Relaxed surfaces of Ta2Hf3Si3 (P63/mcm)

Miller indices refer to the conventional cell with roughly a = 7.8 Å, c = 5.3 Å. A slab's termination, or an adsorbate's site, needn't be the most stable one. Unless it was free, the lattice is the bulk crystal's, which may come from another functional.

A (10-10) slab (12 Hf, 12 Si and 8 Ta atoms), relaxed in r2SCAN with the first 12 atoms held:
32
Lattice="5.33 0 0 0 7.7464 0 0 0 26.7204" pbc="T T F"
Si 1.332 2.347 11.565
Si 3.997 5.4 11.565
Ta 0 0 11.972
Ta 2.665 0 11.972
Hf 3.997 2.894 12.512
Hf 1.332 4.853 12.512
Si 3.997 0.82 14.209
Hf 1.332 1.914 14.209
Hf 3.997 5.832 14.209
Si 1.332 6.926 14.209
Hf 3.997 2.894 15.905
Hf 1.332 4.853 15.905
Si 1.332 3.095 7.511
Si 3.997 4.652 7.511
Hf 3.997 1.965 7.597
Hf 1.332 5.781 7.597
Hf 1.332 0.965 9.154
Hf 3.997 6.781 9.154
Ta 0 3.873 9.77
Ta 2.665 3.873 9.77
Si 3.997 1.528 10.16
Si 1.332 6.218 10.16
Ta 0 0 16.468
Ta 2.665 0 16.468
Si 1.332 2.339 16.806
Si 3.997 5.407 16.806
Si 3.997 1.518 18.449
Si 1.332 6.229 18.449
Ta 0 3.873 18.502
Ta 2.665 3.873 18.502
Hf 1.332 1.108 19.161
Hf 3.997 6.638 19.161

A (0001) slab (12 Hf, 12 Si and 8 Ta atoms), relaxed in r2SCAN:
32
Lattice="7.7464 0 0 -3.8732 6.7086 0 0 0 25.6599" pbc="T T F"
Ta 3.873 2.236 7.683
Si 4.669 0.023 8.766
Si 1.559 2.654 8.766
Si 5.392 4.032 8.766
Hf 1.966 0.007 8.966
Hf 6.757 1.699 8.966
Hf 2.897 5.002 8.966
Ta 0 4.472 10.011
Ta 3.873 2.236 10.224
Hf 5.793 0.006 11.509
Hf 0.982 1.689 11.509
Si -1.517 2.659 11.507
Si 2.329 4.065 11.507
Hf 4.845 5.013 11.509
Si -0.812 6.693 11.507
Ta 0 4.472 12.765
Ta 3.873 2.236 12.895
Si 4.685 0.016 14.153
Hf -0.972 1.695 14.151
Si 1.544 2.643 14.153
Si 5.39 4.05 14.153
Hf 2.891 5.02 14.151
Hf -1.919 6.702 14.151
Ta 0 4.472 15.436
Ta 3.873 2.236 15.649
Hf 0.977 1.706 16.694
Hf -2.884 5.01 16.694
Hf 1.907 6.701 16.694
Si -1.519 2.677 16.894
Si 2.315 4.055 16.894
Si -0.796 6.686 16.894
Ta 0 4.472 17.977

A (10-11) slab (18 Hf, 18 Si and 12 Ta atoms), relaxed in r2SCAN:
48
Lattice="7.7464 0 0 3.8732 8.5682 0 0 0 27.4951" pbc="T T F"
Hf 2.908 1.556 7.709
Si 5.417 0.687 8.121
Ta 7.83 7.002 8.278
Si 7.039 4.447 8.512
Hf 9.715 4.443 8.655
Ta 7.772 1.861 8.81
Si 5.444 8.208 8.944
Hf 4.854 3.115 9.535
Hf 10.628 7.419 9.617
Si 2.355 2.361 10.23
Ta 3.886 0.079 10.289
Hf 5.817 6.071 10.544
Si 8.556 6.078 10.638
Si 6.219 1.26 11.024
Ta 7.766 3.468 10.963
Hf 0.973 0.497 11.653
Hf 2.904 4.775 11.68
Si 5.407 4.004 12.237
Ta 3.886 1.746 12.366
Si 6.925 7.712 12.684
Hf 9.669 7.762 12.721
Ta 7.731 5.145 13.048
Si 1.538 2.897 13.139
Hf 6.77 2.166 13.732
Hf 4.849 6.402 13.763
Ta 3.888 3.423 14.447
Si 10.081 5.672 14.356
Hf 1.951 0.806 14.774
Si 4.694 0.856 14.812
Ta 7.734 6.822 15.13
Si 6.212 4.564 15.258
Hf 8.716 3.794 15.815
Hf 10.646 8.071 15.842
Ta 3.853 5.1 16.532
Si 5.4 7.308 16.471
Si 3.064 2.49 16.857
Hf 5.803 2.498 16.952
Ta 7.734 8.489 17.206
Si 9.265 6.207 17.265
Hf 0.992 1.15 17.878
Hf 6.765 5.453 17.96
Si 6.175 0.36 18.551
Ta 3.847 6.707 18.685
Hf 1.904 4.125 18.84
Si 4.581 4.121 18.984
Ta 3.79 1.567 19.218
Si 6.202 7.881 19.374
Hf 8.711 7.012 19.786

A (11-22) slab (30 Hf, 30 Si and 20 Ta atoms), relaxed in r2SCAN:
80
Lattice="9.4029 0 0 0 13.4172 0 0 0 25.0473" pbc="T T F"
Si 0.453 0 7.646
Hf 4.908 1.723 7.816
Hf 4.908 11.694 7.816
Si 8.986 4.061 7.876
Si 8.986 9.357 7.876
Ta 1.587 2.334 8.148
Ta 1.587 11.083 8.148
Ta 6.37 4.445 8.176
Ta 6.37 8.972 8.176
Si 3.687 4.037 8.29
Hf 4.092 6.709 8.339
Hf 8.723 6.709 8.298
Si 3.687 9.38 8.29
Si 2.937 0 8.436
Hf 7.972 1.69 8.719
Hf 7.972 11.727 8.719
Hf 1.616 5.029 9.702
Si 6.43 6.709 9.673
Hf 1.616 8.389 9.702
Si 5.913 2.653 10.143
Si 5.913 10.764 10.143
Hf 5.537 0 10.319
Ta 3.182 2.193 10.287
Ta 7.861 4.496 10.344
Ta 7.861 8.921 10.344
Ta 3.182 11.224 10.287
Hf 0.893 0 10.37
Si 0.517 2.664 10.559
Si 0.517 10.753 10.559
Hf 4.749 4.996 10.881
Hf 4.749 8.421 10.881
Si 9.36 6.709 11.001
Si 3.289 0 11.882
Hf 7.847 1.69 11.989
Hf 7.847 11.727 11.989
Si 2.662 4.048 12.245
Si 2.662 9.369 12.245
Ta 4.701 2.251 12.524
Ta 0 4.464 12.524
Hf 2.353 6.709 12.54
Hf 7.049 6.709 12.508
Ta 0 8.953 12.524
Ta 4.701 11.166 12.524
Si 6.741 4.048 12.802
Si 6.741 9.369 12.802
Hf 1.556 1.69 13.058
Hf 1.556 11.727 13.058
Si 6.114 0 13.166
Si 0.043 6.709 14.047
Hf 4.654 4.996 14.167
Hf 4.654 8.421 14.167
Si 8.886 2.664 14.489
Si 8.886 10.753 14.489
Hf 3.866 0 14.728
Hf 8.51 0 14.677
Ta 1.542 4.496 14.704
Ta 1.542 8.921 14.704
Ta 6.221 2.193 14.761
Ta 6.221 11.224 14.761
Si 3.49 2.653 14.904
Si 3.49 10.764 14.904
Hf 7.787 5.029 15.345
Hf 7.787 8.389 15.345
Si 2.973 6.709 15.375
Hf 1.431 1.69 16.329
Hf 1.431 11.727 16.329
Si 6.466 0 16.611
Hf 0.68 6.709 16.749
Hf 5.311 6.709 16.709
Si 5.716 4.037 16.757
Si 5.716 9.38 16.757
Ta 7.816 2.334 16.9
Ta 3.033 4.445 16.872
Ta 3.033 8.972 16.872
Ta 7.816 11.083 16.9
Hf 4.495 1.723 17.231
Si 0.417 4.061 17.171
Si 0.417 9.357 17.171
Hf 4.495 11.694 17.231
Si 8.95 0 17.402

A (10-12) slab (30 Hf, 30 Si and 20 Ta atoms), relaxed in r2SCAN:
80
Lattice="7.7464 0 0 0 14.4371 0 0 0 26.859" pbc="T T F"
Si 6.188 2.086 7.72
Si 5.431 9.304 7.72
Hf 0.879 1.111 8.093
Ta 0.121 4.066 8.124
Hf 2.994 8.329 8.093
Ta 3.753 11.284 8.124
Si 0.82 6.657 8.414
Si 3.053 13.875 8.414
Hf 5.821 6.797 8.618
Hf 5.798 14.015 8.618
Ta 3.817 1.971 8.884
Ta 0.056 9.19 8.884
Si 5.409 4.17 9.118
Si 6.211 11.388 9.118
Hf 2.898 5.133 9.157
Hf 0.975 12.352 9.157
Si 1.528 2.944 10.017
Si 2.345 10.163 10.017
Hf 6.755 2.1 10.44
Hf 4.865 9.319 10.44
Ta 7.718 5.097 10.537
Ta 3.902 12.315 10.537
Hf 1.957 0.469 10.959
Si 4.684 0.495 10.973
Hf 1.916 7.688 10.959
Si 6.936 7.714 10.973
Ta 3.889 3.058 11.332
Ta 7.731 10.277 11.332
Hf 4.843 6.124 11.537
Hf 6.776 13.343 11.537
Si 2.341 5.231 11.926
Si 1.532 12.45 11.926
Si 6.202 3.959 12.494
Si 5.418 11.178 12.494
Hf 0.971 3.058 12.835
Hf 2.902 10.276 12.835
Ta 0.011 6.131 13.022
Ta 3.862 13.349 13.022
Si 3.053 1.476 13.429
Hf 5.779 1.476 13.429
Si 0.82 8.694 13.429
Hf 5.841 8.694 13.429
Ta 3.862 4.04 13.837
Ta 0.011 11.258 13.837
Hf 2.902 7.113 14.024
Hf 0.971 14.331 14.024
Si 5.418 6.211 14.365
Si 6.202 13.429 14.365
Si 1.532 4.939 14.933
Si 2.341 12.158 14.933
Hf 6.776 4.046 15.322
Hf 4.843 11.265 15.322
Ta 7.731 7.112 15.527
Ta 3.889 14.33 15.527
Hf 1.957 2.482 15.9
Si 4.684 2.456 15.886
Hf 1.916 9.701 15.9
Si 6.936 9.675 15.886
Ta 3.902 5.073 16.322
Ta 7.718 12.292 16.322
Hf 6.755 0.852 16.419
Hf 4.865 8.07 16.419
Si 1.528 0.007 16.842
Si 2.345 7.226 16.842
Hf 0.975 5.037 17.702
Si 6.211 6 17.741
Hf 2.898 12.255 17.702
Si 5.409 13.219 17.741
Ta 3.817 0.98 17.975
Ta 0.056 8.199 17.975
Hf 5.798 3.374 18.241
Hf 5.821 10.592 18.241
Si 3.053 3.514 18.444
Si 0.82 10.732 18.444
Ta 3.753 6.104 18.735
Ta 0.121 13.323 18.735
Hf 0.879 1.841 18.766
Hf 2.994 9.06 18.766
Si 6.188 0.866 19.139
Si 5.431 8.084 19.139
